Relaxed structures from a DFT study of interstitial H in amorphous In-Ga-Zn oxide (In:Ga:Zn = 3:1:1)

They can include metastable forms and reference structures, such as a clean host or a free molecule. Learned potentials proposed many of the starting structures, and made any amorphous part.

A periodic cell (Ga14HIn42O98Zn14, charge +1), relaxed in r2SCAN:
169
Lattice="13.0419 0 0 0 13.0419 0 0 0 13.0419" pbc="T T T"
O 3.082 4.261 0.102
In 7.956 12.576 0.115
O 1.655 6.929 0.247
In 6.836 9.674 0.371
O 9.982 12.205 0.406
O 9.043 9.498 0.749
O 11.39 1.485 0.809
In 5.081 4.442 0.779
O 5.003 6.549 0.834
O 7.538 4.443 0.91
In 3.333 8.134 0.915
O 11.306 4.62 1.026
In 12.866 6.16 1.008
O 6.152 11.673 0.965
O 5.693 2.447 1.111
O 1.414 2.366 1.245
Ga 9.445 4.876 1.338
In 1.451 10.985 1.35
In 12.501 2.995 1.712
O 3.905 0.542 1.837
O 8.131 0.992 1.764
Ga 7.487 2.79 1.932
Zn 2.315 4.114 1.902
In 6.909 6.861 1.9
O 9.106 6.58 2.064
O 3.33 10.169 2.1
In 10.018 10.749 2.051
Zn 2.089 1.029 2.38
O 6.589 8.871 2.378
O 9.316 3.365 2.482
O 0.604 4.692 2.483
In 4.741 11.722 2.488
In 10.123 1.215 2.553
O 12.886 10.345 2.604
O 4.016 4.145 2.742
O 3.167 7.38 2.837
O 12.677 7.19 2.861
O 1.506 12.411 2.872
In 4.782 2.05 3.151
O 10.906 12.37 3.21
O 8.309 11.403 3.326
O 10.351 9.285 3.545
Zn 7.467 0.215 3.593
O 11.692 2.34 3.565
O 6.681 2.721 3.627
O 6.268 5.825 3.587
Zn 9.719 7.491 3.582
O 5.582 0.135 3.841
Ga 0.084 5.766 3.922
In 3.581 9.12 3.905
In 12.853 12.071 3.908
In 4.178 5.915 4.001
In 12.364 8.956 3.967
O 2.853 1.842 4.103
In 7.153 9.839 4.168
H 2.466 2.711 4.296
O 5.106 10.541 4.277
Zn 10.377 3.751 4.353
O 9.063 0.84 4.577
O 11.566 5.265 4.723
In 6.687 4.265 5.022
O 1.559 5.754 5.075
In 9.789 11.884 5.111
O 1.983 9.654 5.167
Zn 12.425 1.973 5.376
O 8.728 4 5.353
O 3.804 7.542 5.388
O 9.568 7.337 5.499
Zn 4.992 12.138 5.478
O 4.681 4.551 5.554
O 6.769 8.404 5.64
O 11.786 11.148 5.593
O 0.356 0.236 5.664
O 12.797 7.898 5.661
O 1.047 2.872 5.772
O 8.453 10.5 5.926
O 3.147 12.427 5.95
In 1.808 7.699 6.075
Zn 8.704 5.752 6.204
In 2.268 1.21 6.331
O 10.955 2.659 6.367
Ga 1.187 4.541 6.431
In 11.37 6.614 6.404
In 9.006 1.861 6.465
Zn 5.088 8.492 6.47
Ga 2.611 10.79 6.523
Zn 8.486 8.665 6.563
O 6.299 12.792 6.663
O 4.153 2.092 6.796
O 7.013 2.505 6.933
Ga 12.809 11.981 6.918
O 7.016 5.543 7.083
Ga 4.18 3.93 7.19
O 4.226 10.173 7.166
O 9.371 12.867 7.197
Zn 7.723 11.687 7.303
Ga 5.69 1.278 7.408
O 12.785 5.196 7.413
O 10.044 5.456 7.605
O 1.097 10.867 7.563
O 2.475 4.386 7.702
O 1.727 7.373 8.087
In 11.219 3.72 8.199
O 4.668 7.722 8.267
O 8.365 8.065 8.388
O 12.184 12.878 8.368
O 1.931 1.225 8.533
In 7.383 3.949 8.459
O 11.431 7.781 8.495
O 9.296 2.785 8.63
In 6.559 6.932 8.645
O 5.226 4.158 8.681
O 6.912 10.888 8.887
Zn 1.619 3.15 8.997
In 13.022 6.5 9.056
In 4.955 9.893 9.139
O 5.309 0.965 9.201
O 12.743 2.707 9.235
In 10.264 12.553 9.16
O 9.976 10.511 9.279
In 9.715 6.595 9.373
Ga 3.05 7.594 9.374
Zn 1.296 10.331 9.438
Ga 12.997 0.901 9.718
Ga 11.16 9.202 9.714
In 3.355 0.245 9.767
O 7.862 5.641 9.847
O 2.98 9.386 9.943
O 11.378 5.288 9.953
O 8.559 0.277 10.106
In 8.16 9.58 10.091
O 6.311 8.435 10.238
O 1.598 12.096 10.179
Ga 8.776 2.067 10.31
In 6.556 12.493 10.296
O 7.119 2.962 10.374
O 12.788 9.587 10.402
O 4.566 11.597 10.421
In 4.86 3.261 10.517
O 2.639 3.837 10.496
O 1.135 6.998 10.611
O 11.436 0.3 10.83
O 3.803 6.667 10.78
O 9.828 8.268 10.787
O 0.844 1.211 11.391
O 3.787 1.635 11.482
O 9.574 3.106 11.593
In 7.829 4.533 11.743
In 2.238 5.593 11.709
O 7.518 10.884 11.694
In 11.277 4.352 11.827
O 5.704 4.81 11.783
In 5.546 7.169 11.831
Zn 3.554 10.434 11.826
Ga 1.333 12.541 11.933
O 6.593 0.61 12.034
In 0.444 8.427 12.017
In 1.891 2.744 12.206
O 0.308 4.399 12.362
O 9.536 5.622 12.489
Ga 11.474 0.029 12.687
O 4.775 9.083 12.686
O 2.919 12.141 12.803
O 7.38 7.562 12.877
O 11.804 7.569 12.911
In 9.638 7.73 12.902
O 1.909 9.59 12.869
In 4.8 0.613 13.031
O 13.018 12.02 13.04

A periodic cell (Ga14HIn42O98Zn14, charge +1), relaxed in r2SCAN:
169
Lattice="13.0419 0 0 0 13.0419 0 0 0 13.0419" pbc="T T T"
O 13.022 12.012 0.005
O 3.074 4.291 0.101
In 7.96 12.577 0.104
O 1.586 6.945 0.3
In 6.82 9.682 0.364
O 9.988 12.225 0.411
O 9.018 9.516 0.741
O 11.409 1.504 0.793
In 5.074 4.464 0.785
O 4.999 6.568 0.85
O 7.538 4.455 0.903
In 3.324 8.133 0.917
O 11.304 4.653 1.017
O 6.152 11.684 0.954
O 5.693 2.47 1.101
In 12.775 6.262 1.09
O 1.416 2.427 1.267
Ga 9.438 4.889 1.319
In 1.468 10.988 1.356
In 12.501 3.038 1.701
O 3.914 0.555 1.822
O 8.132 1 1.754
Ga 7.49 2.799 1.922
Zn 2.289 4.195 1.897
In 6.93 6.879 1.917
O 9.13 6.595 2.045
In 9.995 10.754 2.047
O 3.344 10.175 2.101
Zn 2.104 1.071 2.363
O 6.569 8.883 2.373
In 10.132 1.216 2.526
O 9.324 3.372 2.464
O 0.579 4.795 2.485
In 4.752 11.731 2.484
O 3.995 4.158 2.737
O 12.971 10.321 2.671
O 3.13 7.385 2.844
O 1.519 12.45 2.838
O 12.324 7.192 2.989
In 4.784 2.063 3.142
O 10.917 12.373 3.198
O 8.299 11.416 3.323
O 11.7 2.342 3.546
Zn 9.998 7.451 3.501
Zn 7.468 0.23 3.592
O 6.684 2.73 3.617
O 6.265 5.821 3.577
O 10.345 9.347 3.574
O 5.581 0.146 3.835
In 3.579 9.126 3.907
In 12.872 12.114 3.873
Ga 0.027 5.797 3.968
In 4.179 5.921 3.994
O 2.865 1.847 4.105
In 12.339 9.081 4.135
In 7.167 9.826 4.161
H 2.487 2.72 4.294
Zn 10.365 3.728 4.343
O 5.113 10.542 4.276
O 9.076 0.837 4.564
O 11.598 5.167 4.825
In 6.689 4.269 5.022
O 1.538 5.766 5.078
In 9.793 11.867 5.086
O 1.986 9.639 5.186
O 8.728 3.987 5.346
Zn 12.419 1.981 5.369
O 9.628 7.316 5.447
O 3.819 7.541 5.386
O 4.678 4.547 5.543
Zn 4.997 12.139 5.47
O 6.782 8.391 5.634
O 11.823 11.095 5.555
O 0.347 0.229 5.652
O 12.816 7.877 5.71
O 1.045 2.865 5.763
O 8.473 10.48 5.916
O 3.149 12.424 5.95
In 1.833 7.685 6.104
Zn 8.726 5.753 6.168
In 2.269 1.21 6.327
O 10.952 2.621 6.384
Ga 1.173 4.533 6.426
In 11.375 6.592 6.44
In 9.002 1.842 6.462
Zn 5.105 8.494 6.467
Zn 8.526 8.627 6.518
Ga 2.622 10.785 6.529
O 6.324 12.79 6.635
O 4.157 2.083 6.795
O 7.014 2.499 6.927
Ga 12.818 11.961 6.9
O 7.035 5.54 7.059
Ga 4.178 3.923 7.179
O 4.237 10.168 7.165
O 9.383 12.845 7.18
Zn 7.732 11.666 7.287
Ga 5.697 1.264 7.396
O 12.79 5.176 7.444
O 10.029 5.437 7.612
O 1.104 10.858 7.562
O 2.472 4.371 7.686
O 1.735 7.348 8.116
In 11.213 3.699 8.204
O 4.669 7.712 8.266
In 7.385 3.948 8.447
O 8.376 8.062 8.363
O 12.193 12.855 8.351
O 1.931 1.225 8.533
O 11.433 7.77 8.505
O 9.285 2.775 8.632
In 6.571 6.934 8.62
O 5.224 4.172 8.668
O 6.91 10.884 8.875
Zn 1.609 3.156 9
In 13.02 6.484 9.075
In 4.957 9.893 9.14
O 5.316 0.934 9.182
O 12.743 2.682 9.233
In 10.273 12.552 9.153
O 9.974 10.509 9.268
In 9.711 6.586 9.376
Ga 3.065 7.595 9.383
Zn 1.292 10.338 9.444
Ga 13.03 0.871 9.706
Ga 11.155 9.2 9.712
In 3.362 0.251 9.767
O 7.853 5.642 9.836
O 2.979 9.391 9.936
O 11.369 5.274 9.955
O 8.565 0.273 10.098
In 8.159 9.578 10.074
O 6.312 8.427 10.229
O 1.579 12.115 10.17
Ga 8.755 2.064 10.311
In 6.559 12.489 10.288
O 7.102 2.971 10.37
O 12.777 9.607 10.405
O 4.563 11.596 10.421
In 4.834 3.314 10.517
O 2.626 3.863 10.496
O 1.081 7.011 10.653
O 11.458 0.277 10.821
O 3.76 6.684 10.822
O 9.82 8.267 10.781
O 0.849 1.211 11.402
O 3.793 1.658 11.47
O 9.56 3.098 11.597
In 7.825 4.537 11.734
In 2.175 5.608 11.74
O 7.514 10.886 11.68
In 11.277 4.33 11.823
O 5.702 4.839 11.784
In 5.537 7.17 11.832
Zn 3.56 10.438 11.826
Ga 1.334 12.541 11.937
O 6.603 0.616 12.022
In 0.418 8.461 12.033
In 1.885 2.756 12.207
O 0.299 4.355 12.344
O 9.536 5.626 12.465
Ga 11.487 0.035 12.681
O 4.769 9.085 12.683
O 2.925 12.146 12.793
O 7.37 7.565 12.88
In 9.606 7.739 12.897
O 1.915 9.592 12.87
In 4.811 0.635 13.02
O 11.768 7.653 12.955

A periodic cell (Ga14HIn42O98Zn14, charge +1), relaxed in HSE06:
169
Lattice="13.0419 0 0 0 13.0419 0 0 0 13.0419" pbc="T T T"
O 3.084 4.253 0.055
In 7.927 12.566 0.142
O 1.668 6.925 0.243
In 6.874 9.648 0.383
O 9.938 12.187 0.447
O 9.072 9.478 0.745
In 5.066 4.466 0.773
O 5.015 6.555 0.832
O 11.373 1.449 0.86
O 7.559 4.415 0.883
In 3.312 8.165 0.914
O 11.307 4.596 1.008
In 12.88 6.124 0.977
O 6.251 11.588 1.038
O 5.674 2.481 1.102
O 1.386 2.379 1.178
Ga 9.447 4.867 1.333
In 1.441 11.039 1.351
In 12.48 2.968 1.722
O 3.925 0.551 1.818
O 8.132 0.998 1.78
Ga 7.498 2.791 1.925
Zn 2.313 4.103 1.856
In 6.917 6.862 1.886
O 9.092 6.553 2.073
O 3.307 10.241 2.127
In 9.946 10.742 2.093
Zn 2.114 1.07 2.339
O 6.673 8.851 2.397
O 9.318 3.366 2.487
O 0.598 4.652 2.466
In 4.775 11.729 2.453
In 10.12 1.19 2.593
O 4.003 4.18 2.724
O 13.012 10.328 2.709
O 12.722 7.132 2.825
O 3.211 7.433 2.826
O 1.309 12.542 2.762
In 4.789 2.067 3.139
O 10.891 12.331 3.235
O 8.303 11.39 3.379
O 10.392 9.245 3.504
Zn 7.472 0.21 3.609
O 11.677 2.34 3.574
O 6.67 2.747 3.605
O 6.274 5.837 3.567
Zn 9.68 7.484 3.59
O 5.579 0.149 3.798
Ga 0.091 5.717 3.904
In 12.381 8.87 3.896
In 3.548 9.163 3.911
In 4.2 5.946 3.981
In 12.836 12.046 3.971
O 2.864 1.87 4.053
In 7.133 9.834 4.191
H 2.456 2.717 4.278
Zn 10.356 3.76 4.337
O 5.107 10.541 4.251
O 9.069 0.839 4.601
O 11.567 5.263 4.713
In 6.7 4.29 4.984
O 1.544 5.756 5.073
O 1.995 9.646 5.217
In 9.785 11.898 5.155
Zn 12.44 1.998 5.382
O 8.714 4.015 5.352
O 3.789 7.553 5.367
Zn 4.977 12.159 5.432
O 4.721 4.595 5.541
O 9.568 7.325 5.506
O 12.796 7.899 5.639
O 0.37 0.262 5.7
O 1.079 2.881 5.734
O 6.762 8.429 5.67
O 11.756 11.249 5.683
O 8.471 10.496 5.94
O 3.129 12.411 5.876
In 1.803 7.69 6.072
Zn 8.705 5.745 6.238
In 2.315 1.214 6.297
O 10.956 2.656 6.391
Ga 1.2 4.538 6.427
In 11.384 6.613 6.38
In 9.018 1.86 6.488
Zn 5.06 8.498 6.47
Ga 2.607 10.808 6.547
Zn 8.496 8.664 6.569
O 6.321 12.789 6.582
O 4.234 2.082 6.673
O 7.056 2.481 6.971
Ga 12.813 12.063 6.989
Ga 4.202 3.897 7.14
O 7.025 5.539 7.126
O 4.211 10.182 7.202
O 9.344 12.877 7.224
Zn 7.688 11.669 7.295
Ga 5.721 1.252 7.382
O 12.8 5.201 7.412
O 10.077 5.485 7.6
O 1.098 10.924 7.586
O 2.504 4.343 7.666
O 1.749 7.338 8.079
In 11.207 3.75 8.191
O 4.703 7.717 8.267
O 2.102 1.242 8.439
O 8.379 8.071 8.403
In 7.362 3.935 8.478
O 11.446 7.792 8.508
O 12.149 12.897 8.473
O 9.306 2.809 8.652
O 5.21 4.094 8.662
In 6.589 6.947 8.655
O 6.916 10.877 8.901
Zn 1.657 3.08 8.957
In 13.025 6.506 9.048
O 5.34 0.86 9.146
O 12.736 2.736 9.219
In 4.957 9.895 9.157
In 10.194 12.537 9.171
Ga 3.086 7.585 9.345
O 9.976 10.509 9.325
In 9.724 6.605 9.367
Zn 1.311 10.324 9.444
In 3.39 0.229 9.735
Ga 11.168 9.201 9.731
Ga 12.748 1.005 9.845
O 7.879 5.642 9.847
O 11.373 5.301 9.946
O 2.995 9.357 9.931
O 8.525 0.302 10.115
In 8.159 9.577 10.107
O 6.314 8.43 10.246
O 1.73 12.042 10.209
Ga 8.766 2.088 10.321
In 6.554 12.474 10.315
O 7.105 2.977 10.396
O 12.792 9.593 10.418
O 4.587 11.574 10.449
In 4.8 3.36 10.531
O 2.593 3.864 10.478
O 1.104 7 10.619
O 3.807 6.654 10.765
O 9.833 8.263 10.79
O 11.29 0.368 10.899
O 0.82 1.203 11.344
O 3.774 1.68 11.427
O 9.573 3.135 11.59
In 7.828 4.547 11.737
In 2.23 5.616 11.694
O 7.533 10.871 11.701
In 11.253 4.395 11.82
O 5.704 4.837 11.785
In 5.528 7.197 11.841
Zn 3.547 10.469 11.843
Ga 1.32 12.536 11.901
In 0.447 8.432 12.023
O 6.544 0.557 12.071
In 1.831 2.774 12.159
O 0.288 4.425 12.331
O 9.534 5.639 12.495
Ga 11.43 0 12.744
O 4.761 9.089 12.71
O 2.879 12.177 12.831
O 7.376 7.566 12.873
O 11.822 7.557 12.915
In 9.659 7.73 12.896
O 1.889 9.598 12.902
In 4.752 0.73 13.007
O 12.984 11.999 12.975

A periodic cell (Ga14HIn42O98Zn14, charge -1), relaxed in r2SCAN:
169
Lattice="13.0419 0 0 0 13.0419 0 0 0 13.0419" pbc="T T T"
In 4.803 0.603 0.055
O 3.112 4.235 0.126
In 7.943 12.623 0.054
O 1.677 6.904 0.247
In 6.744 9.71 0.294
O 9.935 12.165 0.34
O 11.357 1.433 0.772
In 5.11 4.447 0.812
O 5.004 6.562 0.827
O 8.919 9.454 0.779
O 7.57 4.34 0.877
In 3.347 8.148 0.92
O 6.126 11.754 0.884
O 11.313 4.511 1.005
In 12.902 6.034 0.963
O 1.482 2.313 1.215
O 5.657 2.409 1.169
Ga 9.45 4.84 1.335
In 1.502 11.114 1.315
In 12.56 2.866 1.686
O 8.137 0.964 1.772
O 3.897 0.425 1.891
In 6.892 7.033 1.941
Ga 7.474 2.753 1.953
Zn 2.37 3.963 1.977
O 9.135 6.572 1.981
In 9.863 10.759 2.031
O 3.322 10.293 2.145
O 6.202 9.02 2.251
O 0.875 12.797 2.384
In 10.137 1.192 2.547
O 9.315 3.342 2.516
O 0.627 4.573 2.472
In 4.879 11.667 2.529
Zn 2.147 1.049 2.592
O 4.078 4.197 2.744
O 12.775 7.058 2.81
O 3.145 7.428 2.841
O 0.315 10.278 2.856
In 4.758 2.025 3.238
O 10.845 12.293 3.176
O 8.223 11.329 3.342
O 10.527 9.289 3.372
Zn 7.496 0.171 3.6
O 11.696 2.301 3.55
O 6.673 2.731 3.649
O 6.25 5.888 3.556
Zn 9.508 7.678 3.577
H 7.929 8.077 3.689
In 12.45 8.81 3.845
O 5.634 0.104 3.886
Ga 0.125 5.646 3.9
In 3.536 9.165 3.903
In 12.819 12.026 3.892
In 4.148 5.934 3.996
O 2.898 1.885 4.115
In 7.106 9.686 4.184
Zn 10.38 3.741 4.337
O 5.113 10.51 4.369
O 9.075 0.819 4.58
O 11.633 5.187 4.767
In 6.705 4.337 4.971
O 1.594 5.725 5.067
In 9.779 11.868 5.12
O 8.729 4.04 5.339
O 2.031 9.664 5.262
Zn 12.411 1.937 5.358
O 3.797 7.553 5.385
O 9.642 7.372 5.54
Zn 5.009 12.127 5.519
O 0.407 0.221 5.575
O 4.728 4.615 5.574
O 12.824 7.891 5.637
O 11.748 11.222 5.632
O 6.713 8.453 5.898
O 8.464 10.487 5.931
O 0.915 2.844 6.014
O 3.156 12.446 5.953
In 2.343 1.308 6.09
In 1.813 7.693 6.089
Zn 8.747 5.782 6.199
O 10.93 2.641 6.342
Ga 1.203 4.549 6.445
In 11.412 6.604 6.392
In 8.996 1.849 6.471
Zn 4.976 8.549 6.537
Zn 8.527 8.669 6.595
Ga 2.603 10.836 6.584
O 6.28 12.797 6.734
O 4.16 2.134 6.836
Ga 12.829 12.05 6.897
O 7.032 2.505 6.957
O 7.056 5.568 7.078
Ga 4.212 3.976 7.194
O 9.346 12.864 7.211
O 4.195 10.23 7.272
Zn 7.711 11.659 7.302
Ga 5.689 1.308 7.434
O 12.812 5.236 7.433
O 10.068 5.455 7.615
O 1.063 10.901 7.581
O 2.512 4.452 7.706
O 1.706 7.425 8.109
In 11.246 3.72 8.163
O 4.631 7.72 8.322
O 12.177 12.979 8.311
O 8.411 8.08 8.431
In 7.407 3.978 8.452
O 11.432 7.792 8.525
O 1.892 1.237 8.571
O 9.321 2.789 8.62
In 6.574 6.984 8.591
O 5.253 4.171 8.692
O 6.912 10.89 8.906
Zn 1.658 3.168 8.963
In 13.02 6.517 9.09
In 10.283 12.569 9.147
O 5.287 1.018 9.23
In 4.954 9.884 9.207
O 12.756 2.776 9.257
O 10.004 10.525 9.317
In 9.726 6.592 9.399
Ga 3.018 7.59 9.424
Zn 1.272 10.309 9.436
Ga 0.028 0.953 9.645
In 3.327 0.257 9.773
O 7.857 5.658 9.845
Ga 11.163 9.194 9.761
O 11.387 5.303 9.971
O 2.956 9.387 9.988
O 8.555 0.269 10.102
In 8.177 9.588 10.102
O 1.582 12.082 10.144
O 6.325 8.436 10.242
Ga 8.797 2.058 10.286
In 6.535 12.521 10.28
O 7.146 2.962 10.351
O 12.806 9.54 10.434
O 4.552 11.621 10.428
In 4.891 3.219 10.514
O 2.674 3.805 10.499
O 1.179 6.987 10.625
O 11.431 0.327 10.786
O 3.814 6.641 10.791
O 9.832 8.275 10.836
O 0.824 1.217 11.382
O 3.803 1.602 11.514
O 9.591 3.072 11.581
In 7.842 4.512 11.737
In 2.272 5.556 11.732
O 7.496 10.906 11.671
In 11.288 4.311 11.816
O 5.716 4.775 11.797
In 5.553 7.133 11.825
Zn 3.478 10.437 11.814
Ga 1.241 12.521 11.881
O 6.572 0.663 12.007
In 0.456 8.396 12.07
In 1.949 2.699 12.218
O 0.329 4.407 12.346
O 9.549 5.589 12.461
O 4.73 9.086 12.614
Ga 11.443 13.027 12.635
O 2.822 12.133 12.773
O 11.812 7.519 12.944
O 7.359 7.559 12.875
O 1.904 9.57 12.934
O 12.909 11.869 12.882
In 9.628 7.685 12.96

A periodic cell (Ga14HIn42O98Zn14, charge -1), relaxed in HSE06:
169
Lattice="13.0419 0 0 0 13.0419 0 0 0 13.0419" pbc="T T T"
In 4.842 0.664 0.038
O 3.103 4.226 0.111
In 7.949 12.602 0.07
O 1.679 6.888 0.248
In 6.759 9.704 0.294
O 9.927 12.16 0.369
O 11.348 1.417 0.803
In 5.092 4.462 0.801
O 5.013 6.561 0.821
O 8.941 9.452 0.772
O 7.59 4.324 0.854
In 3.336 8.144 0.917
O 6.162 11.731 0.898
O 11.304 4.513 0.991
In 12.901 6.025 0.952
O 1.444 2.324 1.191
O 5.662 2.44 1.152
Ga 9.444 4.847 1.327
In 1.487 11.09 1.327
In 12.531 2.871 1.689
O 3.933 0.435 1.841
O 8.146 0.971 1.777
Ga 7.492 2.759 1.943
In 6.892 7.042 1.931
Zn 2.359 3.961 1.965
O 9.113 6.568 1.982
In 9.853 10.749 2.051
O 6.238 9.016 2.243
O 3.316 10.301 2.157
O 0.907 12.756 2.427
Zn 2.165 1.034 2.49
O 9.316 3.353 2.518
O 0.611 4.562 2.465
In 4.874 11.664 2.494
In 10.135 1.179 2.566
O 4.069 4.221 2.727
O 12.794 7.038 2.797
O 3.185 7.447 2.837
O 0.324 10.27 2.895
In 4.774 2.025 3.198
O 10.839 12.284 3.197
O 10.542 9.263 3.346
O 8.228 11.317 3.352
O 6.253 5.898 3.545
Zn 7.502 0.154 3.594
O 11.681 2.3 3.552
O 6.663 2.748 3.623
Zn 9.496 7.674 3.584
H 7.914 8.078 3.713
O 5.63 0.104 3.841
In 12.45 8.779 3.815
Ga 0.12 5.631 3.894
In 3.53 9.176 3.907
In 12.812 12.017 3.908
O 2.91 1.886 4.028
In 4.169 5.943 3.987
In 7.101 9.692 4.181
Zn 10.355 3.745 4.337
O 5.111 10.513 4.334
O 9.069 0.812 4.601
O 11.626 5.188 4.758
In 6.708 4.346 4.934
O 1.569 5.722 5.073
In 9.787 11.885 5.151
O 8.703 4.052 5.345
O 2.055 9.647 5.29
Zn 12.403 1.955 5.369
O 3.785 7.541 5.376
O 9.639 7.36 5.549
Zn 5.009 12.135 5.479
O 0.41 0.231 5.576
O 4.749 4.608 5.562
O 12.824 7.885 5.618
O 11.748 11.265 5.657
O 6.706 8.499 5.9
O 8.484 10.502 5.937
O 3.156 12.442 5.932
In 2.361 1.306 5.965
O 0.942 2.84 5.977
In 1.807 7.683 6.088
Zn 8.74 5.776 6.233
O 10.915 2.644 6.359
Ga 1.197 4.542 6.446
In 11.416 6.6 6.375
In 8.99 1.838 6.497
Zn 4.963 8.534 6.539
Zn 8.526 8.676 6.587
Ga 2.615 10.841 6.593
O 6.282 12.795 6.694
O 4.145 2.102 6.81
Ga 12.843 12.078 6.916
O 7.035 2.476 6.989
O 7.049 5.576 7.115
Ga 4.21 3.943 7.165
O 9.351 12.874 7.237
O 4.193 10.223 7.291
Zn 7.705 11.666 7.302
Ga 5.678 1.284 7.431
O 12.813 5.24 7.432
O 10.092 5.474 7.616
O 1.078 10.926 7.587
O 2.518 4.423 7.685
O 1.725 7.398 8.104
In 11.23 3.732 8.169
O 4.661 7.713 8.328
O 12.183 12.975 8.345
O 8.417 8.092 8.435
In 7.376 3.971 8.458
O 11.439 7.802 8.534
O 9.306 2.819 8.623
In 6.599 7.001 8.609
O 1.866 1.227 8.676
O 5.229 4.112 8.679
O 6.916 10.895 8.917
Zn 1.665 3.162 8.959
In 13.016 6.526 9.08
O 5.281 0.951 9.211
O 12.742 2.795 9.245
In 4.958 9.895 9.216
In 10.289 12.573 9.174
In 9.73 6.601 9.393
Ga 3.044 7.585 9.408
Zn 1.278 10.302 9.441
O 10.01 10.536 9.353
Ga 0.036 0.986 9.65
In 3.335 0.246 9.807
O 7.866 5.661 9.843
Ga 11.162 9.196 9.773
O 11.381 5.324 9.971
O 2.972 9.371 9.98
O 8.554 0.291 10.091
In 8.179 9.596 10.106
O 6.328 8.446 10.247
O 1.644 12.034 10.195
Ga 8.784 2.078 10.282
In 6.544 12.515 10.286
O 7.129 2.976 10.361
O 12.807 9.527 10.441
In 4.862 3.27 10.531
O 2.661 3.819 10.508
O 4.571 11.61 10.455
O 1.157 6.973 10.626
O 11.423 0.327 10.809
O 3.811 6.641 10.795
O 9.827 8.274 10.834
O 0.817 1.204 11.398
O 3.817 1.627 11.512
O 9.59 3.101 11.561
In 7.843 4.524 11.729
In 2.263 5.563 11.729
O 7.51 10.897 11.677
In 11.274 4.343 11.807
O 5.718 4.789 11.799
In 5.541 7.158 11.831
Zn 3.469 10.447 11.829
Ga 1.226 12.509 11.898
O 6.598 0.64 12.016
In 0.454 8.38 12.066
In 1.92 2.71 12.204
O 0.311 4.415 12.336
O 9.542 5.607 12.461
O 4.721 9.084 12.634
Ga 11.432 13.021 12.652
O 2.788 12.114 12.804
O 11.818 7.515 12.948
O 7.35 7.572 12.871
O 12.895 11.87 12.903
In 9.63 7.691 12.955
O 1.883 9.543 12.958
